Relaxed structures from a DFT study of As on Si's site next to C on Si's site in Si (Fd-3m)

They can include metastable forms and reference structures, such as a clean host or a free molecule. Learned potentials proposed many of the starting structures, and made any amorphous part.

A periodic cell (AsCSi214, charge -1), relaxed in HSE06:
216
Lattice="16.3327 0 0 0 0 16.3327 0 -16.3327 0" pbc="T T T"
Si 0.68 -15.655 0.684
Si 6.111 -15.66 0.68
Si 11.561 -15.652 0.698
Si 3.397 -12.939 0.68
Si 8.842 -12.931 0.685
Si 14.291 -12.922 0.698
Si 0.684 -10.203 0.685
Si 6.123 -10.211 0.677
Si 11.57 -10.203 0.685
Si 3.405 -7.489 0.663
Si 8.85 -7.484 0.677
Si 14.3 -7.472 0.68
Si 0.683 -4.76 0.673
Si 6.128 -4.766 0.663
Si 11.578 -4.758 0.68
Si 3.399 -2.044 0.673
Si 8.842 -2.045 0.685
Si 14.294 -2.041 0.684
Si 4.751 -14.3 2.048
Si 7.482 -11.571 2.045
Si 4.762 -8.852 2.036
Si 10.21 -8.843 2.045
Si 15.656 -8.846 2.042
Si 2.047 -6.131 2.026
Si 7.491 -6.122 2.036
Si 12.939 -6.112 2.048
Si 4.771 -3.408 2.026
Si 15.659 -3.401 2.045
Si 2.04 -0.688 2.045
Si 7.485 -0.684 2.042
Si 10.201 -14.29 2.056
Si 15.653 -14.296 2.052
Si 2.035 -11.592 2.055
Si 12.929 -11.562 2.056
Si 10.231 -3.396 2.055
Si 12.935 -0.681 2.052
Si 3.398 -15.666 3.417
Si 8.847 -15.66 3.416
Si 14.299 -15.66 3.414
Si 0.687 -12.972 3.442
Si 6.123 -12.942 3.404
Si 11.57 -12.931 3.415
Si 3.405 -10.225 3.4
Si 8.85 -10.211 3.404
Si 14.299 -10.208 3.416
Si 0.691 -7.493 3.395
Si 6.132 -7.493 3.395
Si 11.581 -7.484 3.404
Si 3.415 -4.776 3.382
Si 8.864 -4.766 3.4
Si 14.305 -4.759 3.417
Si 0.69 -2.05 3.413
Si 6.132 -2.052 3.395
Si 11.611 -2.048 3.442
Si 2.025 -14.367 4.833
Si 7.479 -14.3 4.776
Si 12.935 -14.296 4.772
Si 4.758 -11.591 4.769
Si 10.208 -11.569 4.774
Si 15.654 -11.586 4.778
Si 2.047 -8.862 4.757
Si 7.491 -8.852 4.766
Si 12.939 -8.84 4.776
Si 4.773 -6.134 4.754
Si 10.23 -6.119 4.769
Si 15.671 -6.132 4.756
Si 2.065 -3.426 4.75
Si 7.501 -3.408 4.757
Si 13.006 -3.386 4.833
Si 4.771 -0.699 4.756
Si 10.225 -0.683 4.778
Si 15.658 -0.686 4.78
Si 6.111 -15.666 6.129
Si 11.594 -15.661 6.147
Si 3.393 -12.958 6.134
Si 14.3 -12.954 6.147
Si 8.847 -12.939 6.13
Si 0.683 -10.215 6.128
Si 6.128 -10.225 6.122
Si 11.578 -10.208 6.13
Si 3.415 -7.506 6.112
Si 8.864 -7.489 6.122
Si 14.305 -7.472 6.129
Si 0.702 -4.776 6.112
Si 6.145 -4.776 6.112
Si 11.597 -4.754 6.134
Si 3.415 -2.063 6.112
Si 8.854 -2.044 6.128
Si 0.693 -15.778 6.235
Si 14.417 -2.053 6.235
Si 4.694 -14.367 7.502
Si 10.214 -14.296 7.493
Si 15.651 -14.334 7.516
Si 2.037 -11.584 7.49
Si 7.472 -11.592 7.493
Si 12.935 -11.575 7.493
Si 4.771 -8.862 7.481
Si 10.231 -8.833 7.493
Si 15.659 -8.844 7.487
Si 2.065 -6.138 7.462
Si 7.501 -6.131 7.481
Si 13.006 -6.055 7.502
Si 4.777 -3.426 7.462
Si 10.223 -3.398 7.49
Si 7.483 -0.688 7.487
Si 12.973 -0.679 7.516
Si 15.991 -3.291 7.597
Si 1.93 -1.019 7.597
C 1.102 -2.463 8.425
Si 3.292 -15.778 8.835
Si 8.843 -15.655 8.847
Si 6.085 -12.972 8.84
Si 3.399 -10.215 8.844
Si 8.842 -10.203 8.843
Si 14.294 -10.204 8.847
Si 0.69 -7.475 8.838
Si 6.132 -7.493 8.837
Si 11.611 -7.446 8.84
Si 3.415 -4.776 8.825
Si 8.854 -4.76 8.844
Si 14.417 -4.653 8.835
Si 6.114 -2.05 8.838
Si 14.25 -15.61 8.922
Si 0.674 -12.946 8.853
Si 11.55 -12.911 8.855
Si 11.585 -2.035 8.853
Si 1.93 -3.292 9.869
Si 2.011 -14.334 10.209
Si 7.476 -14.296 10.207
Si 12.891 -14.252 10.241
Si 4.749 -11.586 10.205
Si 10.193 -11.554 10.213
Si 15.65 -11.569 10.21
Si 2.04 -8.844 10.2
Si 7.485 -8.846 10.204
Si 12.935 -8.837 10.207
Si 4.771 -6.132 10.189
Si 10.225 -6.11 10.205
Si 15.658 -6.109 10.202
Si 7.483 -3.401 10.2
Si 12.973 -3.372 10.209
Si 4.748 -0.686 10.202
Si 10.208 -0.679 10.21
As 15.681 -0.709 10.179
Si 0.693 -4.653 11.443
Si 3.292 -2.053 11.443
Si 6.113 -15.66 11.561
Si 0.605 -15.61 11.61
Si 11.541 -15.635 11.586
Si 3.381 -12.954 11.56
Si 8.829 -12.922 11.568
Si 14.274 -12.902 11.586
Si 0.68 -10.204 11.566
Si 6.111 -10.208 11.56
Si 11.561 -10.19 11.568
Si 3.398 -7.472 11.555
Si 8.847 -7.472 11.56
Si 14.299 -7.474 11.561
Si 6.111 -4.759 11.555
Si 11.594 -4.741 11.56
Si 8.843 -2.041 11.566
Si 14.25 -1.966 11.61
Si 4.755 -14.296 12.925
Si 10.183 -14.278 12.943
Si 2.035 -11.575 12.925
Si 7.471 -11.562 12.931
Si 12.917 -11.544 12.943
Si 4.752 -8.84 12.921
Si 10.201 -8.832 12.931
Si 15.653 -8.837 12.924
Si 2.026 -6.055 12.854
Si 7.479 -6.112 12.921
Si 12.935 -6.116 12.925
Si 4.694 -3.387 12.854
Si 10.214 -3.396 12.925
Si 15.651 -3.372 12.887
Si 2.011 -0.679 12.887
Si 7.476 -0.681 12.924
Si 15.619 -14.252 12.969
Si 12.891 -0.647 12.969
Si 0.687 -7.446 14.249
Si 6.085 -2.048 14.249
Si 3.381 -15.661 14.266
Si 8.829 -15.652 14.299
Si 14.274 -15.635 14.319
Si 0.672 -12.911 14.31
Si 6.112 -12.931 14.29
Si 11.561 -12.922 14.299
Si 3.397 -10.208 14.282
Si 8.842 -10.203 14.289
Si 14.291 -10.19 14.299
Si 6.123 -7.484 14.279
Si 11.57 -7.473 14.29
Si 3.393 -4.754 14.263
Si 8.847 -4.758 14.282
Si 14.3 -4.741 14.266
Si 0.674 -2.035 14.275
Si 11.55 -2.033 14.31
Si 2.035 -14.296 15.646
Si 2.035 -8.833 15.629
Si 7.482 -8.843 15.65
Si 4.758 -6.119 15.63
Si 15.654 -6.11 15.634
Si 2.037 -3.398 15.637
Si 7.472 -3.396 15.629
Si 12.935 -3.396 15.646
Si 4.749 -0.683 15.634
Si 7.471 -14.29 15.659
Si 12.917 -14.278 15.677
Si 4.753 -11.569 15.652
Si 10.201 -11.562 15.659
Si 15.646 -11.554 15.667
Si 12.929 -8.832 15.659
Si 10.208 -6.114 15.652
Si 10.193 -0.675 15.667
Si 15.65 -0.679 15.652

A periodic cell (AsCSi214, charge +1), relaxed in HSE06:
216
Lattice="16.3327 0 0 0 0 16.3327 0 -16.3327 0" pbc="T T T"
Si 0.679 -15.654 0.677
Si 6.124 -15.656 0.679
Si 11.572 -15.655 0.679
Si 3.399 -12.931 0.679
Si 8.847 -12.931 0.68
Si 14.293 -12.932 0.678
Si 0.679 -10.207 0.68
Si 6.124 -10.207 0.68
Si 11.569 -10.208 0.681
Si 3.399 -7.483 0.679
Si 8.847 -7.486 0.681
Si 14.293 -7.485 0.683
Si 0.68 -4.763 0.68
Si 6.122 -4.762 0.678
Si 11.57 -4.762 0.683
Si 3.401 -2.044 0.677
Si 8.848 -2.043 0.68
Si 14.292 -2.042 0.68
Si 4.764 -14.29 2.04
Si 10.208 -14.293 2.039
Si 15.653 -14.296 2.042
Si 7.487 -11.568 2.041
Si 12.932 -11.568 2.041
Si 4.762 -8.846 2.039
Si 10.209 -8.846 2.042
Si 2.038 -6.122 2.045
Si 7.487 -6.123 2.041
Si 12.933 -6.122 2.047
Si 4.759 -3.402 2.042
Si 15.65 -3.405 2.042
Si 2.039 -0.683 2.037
Si 12.932 -0.684 2.045
Si 2.04 -11.579 2.051
Si 15.655 -8.835 2.055
Si 10.22 -3.4 2.055
Si 7.476 -0.682 2.051
Si 3.398 -15.656 3.398
Si 8.848 -15.656 3.403
Si 14.288 -15.648 3.404
Si 0.674 -12.951 3.423
Si 6.125 -12.93 3.402
Si 11.568 -12.928 3.401
Si 3.399 -10.207 3.403
Si 8.847 -10.207 3.403
Si 14.293 -10.206 3.405
Si 0.678 -7.459 3.431
Si 6.126 -7.487 3.401
Si 11.57 -7.485 3.405
Si 3.407 -4.767 3.404
Si 8.849 -4.762 3.405
Si 14.295 -4.759 3.414
Si 0.68 -2.042 3.399
Si 6.104 -2.048 3.423
Si 11.596 -2.044 3.431
Si 2.058 -14.32 4.793
Si 7.487 -14.29 4.763
Si 12.925 -14.291 4.764
Si 4.764 -11.567 4.763
Si 10.208 -11.567 4.766
Si 15.653 -11.569 4.768
Si 2.04 -8.844 4.766
Si 7.488 -8.846 4.766
Si 12.934 -8.841 4.769
Si 4.764 -6.129 4.764
Si 10.214 -6.121 4.769
Si 15.654 -6.079 4.811
Si 2.022 -3.417 4.762
Si 7.485 -3.402 4.768
Si 12.975 -3.401 4.811
Si 4.734 -0.665 4.793
Si 10.211 -0.682 4.766
Si 15.638 -0.7 4.762
Si 0.631 -15.67 6.143
Si 6.13 -15.656 6.129
Si 11.568 -15.652 6.125
Si 3.398 -12.925 6.129
Si 8.848 -12.931 6.128
Si 14.288 -12.931 6.121
Si 0.679 -10.205 6.127
Si 6.124 -10.207 6.128
Si 11.572 -10.206 6.128
Si 3.403 -7.487 6.125
Si 8.849 -7.483 6.128
Si 14.296 -7.475 6.132
Si 6.124 -4.767 6.121
Si 11.579 -4.759 6.132
Si 3.385 -2.091 6.143
Si 8.85 -2.044 6.127
Si 0.682 -4.7 6.204
Si 14.354 -2.04 6.204
Si 4.734 -14.32 7.47
Si 10.211 -14.293 7.488
Si 15.638 -14.289 7.505
Si 2.039 -11.564 7.489
Si 7.476 -11.579 7.488
Si 12.932 -11.572 7.49
Si 4.761 -8.844 7.488
Si 10.22 -8.834 7.49
Si 15.652 -8.843 7.489
Si 2.043 -6.125 7.485
Si 7.483 -6.122 7.49
Si 12.976 -6.079 7.491
Si 4.765 -3.417 7.505
Si 10.212 -3.402 7.489
Si 7.49 -0.683 7.489
Si 12.93 -0.679 7.485
As 1.878 -0.844 7.649
Si 15.836 -3.219 7.681
Si 8.85 -15.654 8.849
Si 14.354 -15.732 8.845
Si 11.596 -12.958 8.849
Si 0.68 -12.927 8.847
Si 3.401 -10.205 8.849
Si 8.848 -10.207 8.849
Si 14.292 -10.207 8.847
Si 0.678 -7.48 8.849
Si 6.097 -7.459 8.849
Si 11.596 -7.459 8.848
Si 8.848 -4.763 8.847
Si 3.323 -4.7 8.845
Si 6.128 -2.042 8.848
Si 11.575 -2.044 8.849
Si 3.385 -15.67 8.897
Si 6.104 -12.951 8.853
Si 14.357 -4.698 8.864
C 0.654 -2.068 8.873
Si 1.846 -3.219 10.024
Si 15.836 -0.876 10.024
Si 2.022 -14.289 10.222
Si 7.485 -14.296 10.207
Si 12.975 -14.338 10.206
Si 4.759 -11.569 10.207
Si 10.22 -11.582 10.205
Si 15.65 -11.569 10.21
Si 2.038 -8.843 10.208
Si 7.473 -8.835 10.205
Si 12.931 -8.845 10.208
Si 4.717 -6.079 10.206
Si 10.209 -6.124 10.208
Si 15.647 -6.124 10.213
Si 7.486 -3.405 10.21
Si 12.931 -3.408 10.213
Si 4.765 -0.7 10.223
Si 10.212 -0.684 10.208
Si 0.682 -15.732 11.506
Si 0.663 -4.698 11.503
Si 14.357 -2.059 11.504
Si 3.323 -2.04 11.506
Si 11.579 -15.659 11.564
Si 6.124 -15.648 11.572
Si 3.407 -12.931 11.572
Si 8.849 -12.932 11.568
Si 14.295 -12.942 11.565
Si 0.68 -10.207 11.568
Si 6.122 -10.206 11.568
Si 11.57 -10.211 11.567
Si 3.395 -7.475 11.564
Si 8.844 -7.485 11.567
Si 14.288 -7.487 11.572
Si 6.113 -4.759 11.565
Si 11.567 -4.767 11.572
Si 8.848 -2.042 11.568
Si 4.764 -14.291 12.935
Si 10.214 -14.296 12.926
Si 15.654 -14.338 12.885
Si 2.038 -11.572 12.928
Si 7.487 -11.568 12.928
Si 12.933 -11.575 12.927
Si 4.759 -8.841 12.926
Si 10.206 -8.848 12.929
Si 15.652 -8.845 12.929
Si 2.036 -6.079 12.884
Si 7.48 -6.122 12.927
Si 12.927 -6.128 12.933
Si 4.717 -3.401 12.885
Si 10.209 -3.403 12.929
Si 15.647 -3.408 12.929
Si 2.043 -0.679 12.93
Si 7.483 -0.684 12.928
Si 12.976 -0.686 12.884
Si 3.403 -15.652 14.292
Si 8.849 -15.655 14.288
Si 14.296 -15.659 14.281
Si 0.678 -12.958 14.264
Si 6.126 -12.928 14.292
Si 11.57 -12.932 14.29
Si 3.399 -10.206 14.288
Si 8.847 -10.208 14.291
Si 14.293 -10.211 14.29
Si 0.68 -7.459 14.264
Si 6.123 -7.485 14.29
Si 11.567 -7.488 14.293
Si 3.395 -4.759 14.281
Si 8.844 -4.762 14.29
Si 14.288 -4.767 14.293
Si 0.678 -2.044 14.285
Si 6.097 -2.044 14.264
Si 11.596 -2.042 14.264
Si 2.04 -14.293 15.649
Si 12.934 -14.296 15.646
Si 15.655 -11.582 15.64
Si 2.037 -8.834 15.64
Si 4.759 -6.121 15.646
Si 2.038 -3.402 15.648
Si 7.473 -3.4 15.64
Si 4.761 -0.682 15.649
Si 10.22 -0.685 15.64
Si 15.652 -0.684 15.648
Si 7.488 -14.293 15.652
Si 4.762 -11.567 15.652
Si 10.209 -11.57 15.651
Si 7.485 -8.846 15.651
Si 12.932 -8.848 15.654
Si 10.206 -6.123 15.654
Si 15.652 -6.124 15.651
Si 12.931 -3.403 15.651

A periodic cell (AsCSi214, charge +1), relaxed in HSE06:
216
Lattice="16.3327 0 0 0 0 16.3327 0 -16.3327 0" pbc="T T T"
Si 0.685 -15.656 0.681
Si 6.124 -15.657 0.68
Si 11.572 -15.657 0.679
Si 3.403 -12.934 0.68
Si 8.848 -12.932 0.679
Si 14.297 -12.933 0.679
Si 0.685 -10.209 0.679
Si 6.127 -10.21 0.678
Si 11.572 -10.209 0.679
Si 3.403 -7.487 0.675
Si 8.849 -7.487 0.678
Si 14.297 -7.485 0.68
Si 0.683 -4.765 0.679
Si 6.126 -4.764 0.675
Si 11.574 -4.764 0.68
Si 3.404 -2.044 0.679
Si 8.848 -2.045 0.679
Si 14.295 -2.045 0.681
Si 4.762 -14.298 2.045
Si 10.208 -14.295 2.039
Si 15.656 -14.295 2.042
Si 7.487 -11.572 2.04
Si 12.934 -11.569 2.039
Si 4.764 -8.85 2.037
Si 10.211 -8.848 2.04
Si 2.044 -6.126 2.04
Si 7.49 -6.125 2.037
Si 12.937 -6.123 2.045
Si 4.765 -3.405 2.04
Si 15.658 -3.404 2.043
Si 2.043 -0.686 2.043
Si 12.935 -0.684 2.042
Si 2.041 -11.584 2.051
Si 15.659 -8.836 2.052
Si 10.223 -3.401 2.051
Si 7.476 -0.687 2.051
Si 3.4 -15.661 3.41
Si 8.847 -15.657 3.403
Si 14.293 -15.654 3.399
Si 0.685 -12.96 3.427
Si 6.126 -12.934 3.401
Si 11.57 -12.93 3.399
Si 3.403 -10.213 3.401
Si 8.849 -10.21 3.4
Si 14.297 -10.208 3.403
Si 0.684 -7.461 3.427
Si 6.129 -7.49 3.398
Si 11.573 -7.487 3.401
Si 3.408 -4.769 3.398
Si 8.852 -4.764 3.401
Si 14.301 -4.761 3.411
Si 0.685 -2.046 3.406
Si 6.1 -2.044 3.427
Si 11.599 -2.045 3.427
Si 2.042 -14.34 4.806
Si 7.482 -14.298 4.765
Si 12.932 -14.293 4.757
Si 4.763 -11.577 4.764
Si 10.209 -11.57 4.763
Si 15.658 -11.574 4.764
Si 7.49 -8.85 4.763
Si 2.044 -8.847 4.762
Si 12.937 -8.843 4.765
Si 4.769 -6.129 4.758
Si 10.216 -6.123 4.764
Si 15.66 -6.081 4.807
Si 2.049 -3.41 4.762
Si 7.487 -3.405 4.762
Si 12.979 -3.403 4.806
Si 4.72 -0.688 4.807
Si 10.213 -0.686 4.764
Si 15.653 -0.681 4.761
Si 6.117 -15.661 6.127
Si 11.572 -15.65 6.119
Si 3.401 -12.943 6.127
Si 8.847 -12.934 6.124
Si 14.289 -12.933 6.119
Si 0.683 -10.209 6.123
Si 6.126 -10.213 6.124
Si 11.574 -10.208 6.124
Si 3.408 -7.489 6.119
Si 8.852 -7.487 6.124
Si 14.301 -7.477 6.127
Si 6.129 -4.769 6.119
Si 11.583 -4.761 6.127
Si 8.848 -2.044 6.123
Si 0.681 -15.733 6.186
Si 0.7 -4.7 6.188
Si 3.339 -2.061 6.188
Si 14.373 -2.042 6.186
Si 4.721 -14.34 7.485
Si 10.211 -14.297 7.484
Si 15.674 -14.291 7.469
Si 2.046 -11.571 7.481
Si 7.476 -11.584 7.486
Si 12.937 -11.571 7.484
Si 4.765 -8.847 7.483
Si 10.223 -8.837 7.486
Si 15.658 -8.845 7.484
Si 2.049 -6.126 7.478
Si 7.487 -6.126 7.483
Si 12.979 -6.081 7.485
Si 4.765 -3.41 7.478
Si 10.21 -3.407 7.481
Si 7.484 -0.686 7.484
Si 12.93 -0.701 7.469
Si 15.849 -3.221 7.667
Si 1.86 -0.877 7.667
Si 3.341 -15.733 8.846
Si 8.846 -15.656 8.842
Si 14.311 -15.672 8.794
Si 6.1 -12.96 8.842
Si 11.592 -12.953 8.838
Si 0.683 -12.928 8.844
Si 3.404 -10.209 8.844
Si 8.849 -10.209 8.842
Si 14.295 -10.206 8.842
Si 0.685 -7.482 8.842
Si 6.1 -7.461 8.843
Si 11.599 -7.46 8.842
Si 8.848 -4.765 8.844
Si 3.339 -4.7 8.827
Si 14.373 -4.702 8.846
C 0.709 -2.07 8.818
Si 6.121 -2.046 8.842
Si 11.568 -2.044 8.844
Si 1.86 -3.221 10.01
As 15.817 -0.845 10.042
Si 2.058 -14.291 10.186
Si 7.485 -14.295 10.203
Si 12.962 -14.322 10.221
Si 4.763 -11.574 10.202
Si 10.22 -11.581 10.204
Si 15.657 -11.566 10.203
Si 2.043 -8.845 10.202
Si 7.476 -8.836 10.201
Si 12.935 -8.845 10.203
Si 4.72 -6.081 10.2
Si 10.213 -6.124 10.202
Si 15.653 -6.126 10.207
Si 7.484 -3.404 10.202
Si 12.93 -3.419 10.186
Si 4.766 -0.681 10.207
Si 10.206 -0.685 10.203
Si 0.733 -15.672 11.548
Si 0.681 -4.702 11.487
Si 14.311 -2.094 11.548
Si 3.341 -2.042 11.487
Si 6.128 -15.654 11.566
Si 11.567 -15.658 11.562
Si 3.408 -12.933 11.57
Si 8.848 -12.933 11.563
Si 14.298 -12.927 11.562
Si 0.685 -10.206 11.564
Si 6.124 -10.208 11.563
Si 11.572 -10.209 11.563
Si 3.4 -7.477 11.559
Si 8.847 -7.485 11.563
Si 14.293 -7.488 11.566
Si 6.117 -4.761 11.559
Si 11.572 -4.768 11.57
Si 8.846 -2.045 11.564
Si 4.77 -14.293 12.928
Si 10.209 -14.292 12.928
Si 15.639 -14.322 12.898
Si 2.043 -11.571 12.923
Si 7.488 -11.569 12.926
Si 12.932 -11.569 12.928
Si 4.762 -8.843 12.922
Si 10.208 -8.848 12.926
Si 15.656 -8.845 12.925
Si 2.042 -6.081 12.88
Si 7.482 -6.123 12.922
Si 12.932 -6.131 12.928
Si 4.721 -3.403 12.88
Si 10.211 -3.404 12.923
Si 15.674 -3.419 12.929
Si 2.058 -0.701 12.929
Si 7.485 -0.684 12.925
Si 12.962 -0.667 12.898
Si 3.408 -15.65 14.287
Si 8.848 -15.658 14.288
Si 14.298 -15.658 14.293
Si 0.689 -12.953 14.268
Si 6.128 -12.93 14.29
Si 11.571 -12.931 14.289
Si 3.403 -10.208 14.286
Si 8.848 -10.209 14.288
Si 14.297 -10.209 14.288
Si 0.685 -7.46 14.26
Si 6.126 -7.487 14.286
Si 11.57 -7.489 14.29
Si 3.401 -4.761 14.277
Si 8.847 -4.764 14.286
Si 14.289 -4.769 14.287
Si 0.683 -2.044 14.292
Si 6.1 -2.045 14.26
Si 11.592 -2.049 14.268
Si 2.043 -14.297 15.649
Si 15.656 -11.581 15.64
Si 2.041 -8.837 15.636
Si 7.487 -8.848 15.649
Si 4.763 -6.123 15.644
Si 15.658 -6.124 15.646
Si 2.046 -3.407 15.65
Si 7.476 -3.401 15.636
Si 12.937 -3.404 15.649
Si 4.763 -0.686 15.646
Si 10.22 -0.684 15.64
Si 7.488 -14.295 15.652
Si 12.932 -14.292 15.651
Si 4.764 -11.57 15.65
Si 10.209 -11.57 15.65
Si 12.934 -8.848 15.652
Si 10.209 -6.124 15.65
Si 15.657 -0.685 15.654

A periodic cell (AsCSi214, net moment 1 μB), relaxed in HSE06:
216
Lattice="16.3327 0 0 0 0 16.3327 0 -16.3327 0" pbc="T T T"
Si 0.681 -15.655 0.682
Si 6.114 -15.659 0.68
Si 11.563 -15.653 0.693
Si 3.399 -12.938 0.679
Si 8.844 -12.931 0.683
Si 14.292 -12.923 0.693
Si 0.684 -10.202 0.685
Si 6.125 -10.211 0.677
Si 11.571 -10.204 0.683
Si 3.405 -7.49 0.665
Si 8.85 -7.485 0.677
Si 14.298 -7.475 0.68
Si 0.683 -4.762 0.673
Si 6.129 -4.766 0.665
Si 11.578 -4.759 0.679
Si 3.402 -2.044 0.673
Si 8.842 -2.045 0.685
Si 14.294 -2.042 0.682
Si 4.755 -14.299 2.047
Si 15.654 -14.295 2.047
Si 7.483 -11.571 2.044
Si 4.763 -8.852 2.035
Si 10.21 -8.844 2.044
Si 15.656 -8.841 2.047
Si 2.046 -6.132 2.028
Si 7.492 -6.124 2.035
Si 12.938 -6.115 2.047
Si 4.771 -3.407 2.028
Si 15.658 -3.403 2.041
Si 2.043 -0.686 2.041
Si 7.48 -0.684 2.047
Si 12.934 -0.682 2.047
Si 10.202 -14.29 2.052
Si 2.037 -11.59 2.053
Si 12.93 -11.563 2.052
Si 10.23 -3.397 2.053
Si 3.397 -15.664 3.414
Si 8.847 -15.659 3.413
Si 14.295 -15.656 3.406
Si 0.685 -12.967 3.436
Si 6.124 -12.939 3.403
Si 11.57 -12.93 3.411
Si 3.405 -10.223 3.398
Si 8.85 -10.211 3.402
Si 14.298 -10.208 3.413
Si 0.69 -7.482 3.406
Si 6.133 -7.493 3.394
Si 11.578 -7.485 3.403
Si 3.418 -4.778 3.38
Si 8.862 -4.766 3.398
Si 14.303 -4.758 3.414
Si 6.122 -2.05 3.405
Si 0.689 -2.05 3.406
Si 11.607 -2.045 3.436
Si 2.064 -3.425 4.742
Si 2.031 -14.356 4.824
Si 7.48 -14.299 4.772
Si 12.934 -14.295 4.768
Si 4.76 -11.586 4.767
Si 10.208 -11.569 4.771
Si 15.655 -11.583 4.773
Si 2.046 -8.86 4.756
Si 7.492 -8.852 4.764
Si 12.938 -8.84 4.772
Si 4.774 -6.135 4.753
Si 10.225 -6.121 4.767
Si 15.665 -6.117 4.771
Si 7.499 -3.407 4.756
Si 12.995 -3.391 4.824
Si 4.756 -0.693 4.771
Si 10.222 -0.683 4.773
Si 15.657 -0.685 4.766
Si 6.113 -15.664 6.13
Si 11.589 -15.659 6.138
Si 3.395 -12.952 6.132
Si 8.848 -12.938 6.128
Si 14.298 -12.95 6.138
Si 0.683 -10.214 6.125
Si 6.129 -10.223 6.122
Si 11.578 -10.209 6.128
Si 3.418 -7.508 6.109
Si 8.862 -7.49 6.122
Si 14.303 -7.474 6.13
Si 0.713 -4.763 6.125
Si 6.147 -4.778 6.109
Si 11.591 -4.756 6.132
Si 3.402 -2.074 6.125
Si 8.854 -2.044 6.125
Si 0.683 -15.763 6.213
Si 14.402 -2.044 6.213
Si 4.703 -14.356 7.496
Si 10.214 -14.297 7.49
Si 15.656 -14.323 7.507
Si 2.04 -11.579 7.487
Si 7.474 -11.59 7.49
Si 12.936 -11.575 7.49
Si 4.771 -8.86 7.481
Si 10.23 -8.835 7.49
Si 15.658 -8.846 7.485
Si 2.064 -6.145 7.463
Si 7.499 -6.132 7.481
Si 12.995 -6.064 7.496
Si 4.785 -3.425 7.463
Si 10.218 -3.4 7.487
Si 7.486 -0.686 7.485
Si 12.962 -0.684 7.507
Si 15.933 -3.287 7.601
Si 1.926 -0.96 7.601
C 1.004 -2.365 8.523
Si 3.314 -15.763 8.844
Si 8.845 -15.655 8.846
Si 6.091 -12.967 8.842
Si 0.677 -12.939 8.85
Si 3.402 -10.214 8.844
Si 8.842 -10.203 8.843
Si 14.294 -10.206 8.846
Si 0.689 -7.482 8.838
Si 6.122 -7.482 8.837
Si 11.607 -7.451 8.842
Si 3.403 -4.763 8.814
Si 8.854 -4.762 8.844
Si 14.402 -4.675 8.844
Si 6.122 -2.05 8.838
Si 11.578 -2.038 8.85
Si 14.263 -15.624 8.895
Si 11.559 -12.92 8.851
Si 1.926 -3.287 9.927
Si 2.02 -14.323 10.203
Si 7.48 -14.295 10.206
Si 12.905 -14.266 10.239
Si 4.754 -11.583 10.205
Si 10.198 -11.559 10.211
Si 15.651 -11.569 10.208
Si 2.042 -8.846 10.201
Si 7.48 -8.841 10.204
Si 12.934 -8.84 10.206
Si 4.756 -6.117 10.195
Si 10.222 -6.114 10.205
Si 15.657 -6.122 10.203
Si 7.486 -3.403 10.201
Si 12.962 -3.381 10.203
Si 4.761 -0.685 10.203
Si 10.208 -0.679 10.208
As 15.703 -0.731 10.157
Si 0.683 -4.675 11.457
Si 3.314 -2.044 11.457
Si 6.12 -15.656 11.565
Si 0.632 -15.623 11.597
Si 11.545 -15.639 11.581
Si 3.389 -12.95 11.561
Si 8.834 -12.923 11.568
Si 14.278 -12.906 11.581
Si 0.681 -10.206 11.565
Si 6.114 -10.208 11.562
Si 11.563 -10.194 11.568
Si 3.397 -7.474 11.557
Si 8.847 -7.475 11.562
Si 14.295 -7.481 11.565
Si 6.113 -4.758 11.557
Si 11.589 -4.749 11.561
Si 8.845 -2.042 11.565
Si 14.263 -1.992 11.597
Si 4.759 -14.295 12.925
Si 10.188 -14.28 12.94
Si 2.037 -11.575 12.923
Si 7.475 -11.563 12.93
Si 12.92 -11.549 12.94
Si 4.755 -8.84 12.922
Si 10.202 -8.836 12.93
Si 15.654 -8.84 12.925
Si 2.031 -6.064 12.865
Si 7.48 -6.115 12.922
Si 12.934 -6.12 12.925
Si 4.703 -3.391 12.865
Si 10.214 -3.398 12.923
Si 15.657 -3.381 12.898
Si 2.02 -0.684 12.898
Si 7.48 -0.682 12.925
Si 15.621 -14.265 12.955
Si 12.905 -0.649 12.955
Si 3.389 -15.659 14.271
Si 8.834 -15.653 14.297
Si 14.278 -15.639 14.314
Si 0.676 -12.92 14.301
Si 6.116 -12.93 14.29
Si 11.563 -12.923 14.297
Si 3.399 -10.209 14.282
Si 8.844 -10.204 14.289
Si 14.292 -10.194 14.297
Si 0.685 -7.451 14.253
Si 6.124 -7.485 14.282
Si 11.57 -7.477 14.29
Si 3.395 -4.756 14.268
Si 8.848 -4.759 14.282
Si 14.298 -4.749 14.271
Si 0.677 -2.038 14.281
Si 6.091 -2.045 14.253
Si 11.559 -2.037 14.301
Si 2.037 -14.297 15.646
Si 2.037 -8.835 15.63
Si 7.484 -8.844 15.649
Si 4.76 -6.121 15.634
Si 15.655 -6.114 15.638
Si 2.04 -3.4 15.641
Si 7.474 -3.397 15.63
Si 12.936 -3.398 15.646
Si 4.754 -0.683 15.638
Si 7.475 -14.29 15.657
Si 12.92 -14.28 15.671
Si 4.756 -11.569 15.651
Si 10.203 -11.563 15.657
Si 15.648 -11.559 15.662
Si 12.93 -8.836 15.657
Si 10.208 -6.117 15.651
Si 10.198 -0.676 15.661
Si 15.652 -0.679 15.652
